Relaxed surfaces of KVN2 (P4/nmm)

Miller indices refer to the conventional cell with roughly a = 3.8 Å, c = 8.1 Å. A slab's termination, or an adsorbate's site, needn't be the most stable one. Unless it was free, the lattice is the bulk crystal's, which may come from another functional.

A (001) slab (4 K, 8 N and 4 V atoms), relaxed in r2SCAN:
16
Lattice="3.8029 0 0 0 3.8029 0 0 0 29.1544" pbc="T T F"
K 0.951 0.951 7.783
N 2.852 2.852 8.304
V 2.852 2.852 9.926
N 2.852 0.951 10.564
N 0.951 2.852 10.564
V 0.951 0.951 11.202
N 0.951 0.951 12.825
K 2.852 2.852 13.345
K 0.951 0.951 15.809
N 2.852 2.852 16.329
V 2.852 2.852 17.952
N 2.852 0.951 18.59
N 0.951 2.852 18.59
V 0.951 0.951 19.229
N 0.951 0.951 20.851
K 2.852 2.852 21.371

A (100) slab (6 K, 12 N and 6 V atoms), relaxed in r2SCAN:
24
Lattice="3.8029 0 0 0 8.0294 0 0 0 25.0671" pbc="T T F"
K 0.951 1.241 7.6
N 2.852 4.134 7.787
V 0.951 4.783 7.941
N 0.951 6.393 7.887
N 2.852 1.797 9.534
V 2.852 3.43 9.612
N 0.951 4.12 9.696
K 2.852 6.885 9.721
K 0.951 1.244 11.491
N 2.852 4.024 11.568
V 0.951 4.685 11.63
N 0.951 6.304 11.664
N 2.852 1.725 13.403
V 2.852 3.345 13.437
N 0.951 4.005 13.499
K 2.852 6.786 13.576
K 0.951 1.145 15.346
N 2.852 3.909 15.371
V 0.951 4.6 15.455
N 0.951 6.232 15.533
V 2.852 3.246 17.126
N 2.852 1.636 17.18
N 0.951 3.895 17.28
K 2.852 6.788 17.467

A (110) slab (8 K, 16 N and 8 V atoms), relaxed in r2SCAN:
32
Lattice="5.378 0 0 0 8.0294 0 0 0 26.3161" pbc="T T F"
N 1.345 4.015 8.096
K 5.322 1.235 8.723
K 2.745 6.795 8.723
N 2.582 1.665 9.14
N 0.107 6.364 9.14
V 2.516 3.297 9.271
V 0.173 4.732 9.271
N 4.034 4.015 10.327
N 1.345 4.015 10.608
K 2.657 1.128 11.783
N 5.34 1.737 11.812
V 5.338 3.35 11.837
V 2.729 4.68 11.837
N 2.727 6.292 11.812
K 0.032 6.901 11.783
N 4.034 4.015 13.127
N 1.345 4.015 13.189
K 5.346 1.128 14.533
N 2.651 1.737 14.504
V 2.649 3.35 14.479
V 0.04 4.68 14.479
N 0.038 6.292 14.504
K 2.721 6.901 14.533
N 4.034 4.015 15.708
N 1.345 4.015 15.989
V 5.205 3.297 17.045
V 2.862 4.732 17.045
N 5.271 1.665 17.176
N 2.796 6.364 17.176
K 2.633 1.235 17.593
K 0.056 6.795 17.593
N 4.034 4.015 18.22

A (111) slab (10 K, 20 N and 10 V atoms), relaxed in r2SCAN:
40
Lattice="5.378 0 0 2.689 8.4677 0 0 0 28.3092" pbc="T T F"
K 5.273 0.232 7.743
N 1.297 2.956 8.092
N 2.536 0.423 8.311
V 2.497 1.909 8.969
V 5.534 3.221 9.466
K 2.762 5.258 9.703
N 5.489 4.796 9.919
N 4.02 2.202 10.209
N 1.335 2.126 10.472
K 5.365 7.463 10.596
N 2.668 8.038 10.825
V 5.349 1.072 11.419
V 2.714 2.312 11.864
N 2.716 3.848 12.371
K 5.404 4.377 12.573
N 1.341 1.253 12.89
N 4.035 1.26 12.869
K 2.67 6.636 13.186
N 5.355 7.157 13.403
V 2.67 0.215 13.937
V 5.397 1.421 14.372
N 5.401 2.947 14.907
K 2.708 3.468 15.123
N 1.348 0.383 15.419
N 4.032 0.376 15.44
K 5.352 5.727 15.736
N 2.662 6.256 15.938
V 2.664 7.792 16.445
V 2.718 0.564 16.89
N 2.71 2.066 17.484
K 5.391 2.641 17.713
N 4.043 7.978 17.837
N 6.736 7.902 18.1
N 5.267 5.308 18.39
K 2.617 4.846 18.606
V 5.222 6.882 18.843
V 2.881 8.195 19.341
N 5.531 1.214 19.998
N 4.081 7.147 20.217
K 2.794 1.405 20.567

A (311) slab (18 K, 36 N and 18 V atoms), relaxed in r2SCAN:
72
Lattice="8.8844 0 0 -4.0011 10.9896 0 0 0 26.0743" pbc="T T F"
K 7.348 1.319 7.935
N 0.357 6.901 7.882
V -1.186 7.401 7.902
K 3.3 5.737 8.232
N 6.52 6.109 8.303
N 4.071 0.394 8.394
N 1.181 0.165 8.475
V -1.389 10.492 8.939
K 1.691 9.038 9.109
V 6.333 4.381 9.217
N -1.089 3.653 9.289
N -1.544 8.504 9.341
K 1.578 2.633 9.411
N 4.961 3.134 9.423
N 4.422 7.75 9.706
V 4.639 1.182 9.973
V 5.904 7.181 10
N 6.102 0.52 10.276
K 0.194 5.779 10.461
N 5.818 5.31 10.733
K 4.719 10.377 10.714
N -0.925 10.865 10.708
N 2.843 4.655 10.789
V 4.273 3.941 11.121
V -1.03 8.995 11.414
N 0.45 8.356 11.582
K 7.395 2.538 11.701
N 4 2.158 11.816
N -2.416 7.642 11.821
K 3.113 7.12 11.993
N 1.176 1.487 12.081
V 2.641 0.843 12.329
V 6.275 5.746 12.58
K 1.713 10.429 12.846
N -1.149 5.105 12.859
N 4.813 4.462 13.007
N -1.558 9.883 13.068
K 1.542 3.916 13.229
N 4.405 9.24 13.215
V -3.02 8.598 13.494
V 4.615 2.512 13.745
N 6.081 1.868 13.994
K 0.143 7.225 14.081
N 3.256 1.197 14.259
N 5.672 6.703 14.253
K -0.138 0.817 14.374
N 2.806 5.989 14.492
V 4.286 5.349 14.66
V -1.018 10.404 14.954
N -2.563 9.035 15.341
N 0.412 9.69 15.286
N 4.181 3.48 15.366
K 7.421 3.968 15.36
K 3.061 8.565 15.613
N 1.154 2.835 15.798
V 2.617 2.173 16.101
V 6.236 7.164 16.074
N -1.166 6.595 16.368
N 2.295 0.221 16.651
K 5.678 0.722 16.664
N 4.799 5.841 16.733
N 4.344 10.692 16.785
V -3.077 9.964 16.857
K 1.565 5.307 16.965
V 4.644 3.853 17.136
N 6.076 3.19 17.599
N 3.185 2.961 17.681
N 5.62 8.236 17.771
K -0.044 8.608 17.842
K -0.091 2.036 18.139
V 4.441 6.944 18.173
N 2.899 7.444 18.193

A (111) slab (10 K, 20 N and 10 V atoms), relaxed in r2SCAN:
40
Lattice="5.378 0 0 2.689 8.4677 0 0 0 27.9031" pbc="T T F"
V 5.378 2.975 8.023
N 5.378 4.626 8.041
K 2.689 5.106 8.389
K 5.378 7.737 8.905
N 1.319 2.26 8.965
N 4.059 2.26 8.965
N 2.689 8.062 9.37
V 5.378 1.095 10.002
V 2.689 2.357 10.384
N 2.689 3.892 10.913
K 5.378 4.404 10.99
N 1.348 1.272 11.426
N 4.03 1.272 11.426
K 2.689 6.672 11.735
N 5.378 7.174 11.874
V 2.689 0.221 12.451
V 5.378 1.439 12.916
N 5.378 2.977 13.429
K 2.689 3.459 13.622
N 1.347 0.391 13.952
N 4.031 0.391 13.952
K 5.378 5.791 14.281
N 2.689 6.273 14.474
V 2.689 7.811 14.987
V 2.689 0.561 15.452
N 2.689 2.076 16.029
K 5.378 2.578 16.168
N 4.037 7.978 16.477
N 6.719 7.978 16.477
K 2.689 4.846 16.913
N 5.378 5.358 16.99
V 5.378 6.893 17.519
V 2.689 8.155 17.901
N 5.378 1.188 18.533
N 4.008 6.99 18.938
N 6.748 6.99 18.938
K 2.689 1.513 18.998
K 5.378 4.144 19.514
N 2.689 4.624 19.862
V 2.689 6.275 19.88

A (201) slab (12 K, 24 N and 12 V atoms), relaxed in r2SCAN:
48
Lattice="3.8029 0 0 0 16.5029 0 0 0 26.6615" pbc="T T F"
N 0.951 3.259 8.053
V 2.852 3.785 8.279
K 0.951 14.494 8.348
N 2.852 5.386 8.527
K 2.852 8.197 8.691
N 0.951 0.582 9.273
N 0.951 11.133 9.341
V 0.951 2.156 9.646
V 2.852 11.679 9.678
N 2.852 2.824 9.9
N 2.852 13.314 9.865
K 0.951 5.464 10.407
N 0.951 8.48 10.683
K 2.852 16.187 10.94
V 0.951 10.057 11.085
N 2.852 10.743 11.256
N 0.951 2.333 11.719
V 2.852 2.966 11.869
K 0.951 13.384 11.966
N 2.852 4.546 12.234
K 2.852 7.489 12.489
N 0.951 16.202 12.964
N 0.951 10.23 13.063
V 2.852 10.846 13.307
V 0.951 1.275 13.355
N 2.852 1.891 13.599
N 2.852 12.422 13.698
K 0.951 4.632 14.172
N 0.951 7.576 14.427
K 2.852 15.24 14.695
V 0.951 9.155 14.793
N 2.852 9.788 14.943
N 0.951 1.379 15.406
V 2.852 2.064 15.577
K 0.951 12.437 15.721
N 2.852 3.641 15.978
K 2.852 6.657 16.254
N 0.951 9.297 16.761
N 0.951 15.31 16.796
V 0.951 0.443 16.983
V 2.852 9.965 17.016
N 2.852 0.989 17.32
N 2.852 11.539 17.389
K 0.951 3.924 17.971
N 0.951 6.735 18.135
K 2.852 14.13 18.314
V 0.951 8.336 18.383
N 2.852 8.862 18.609
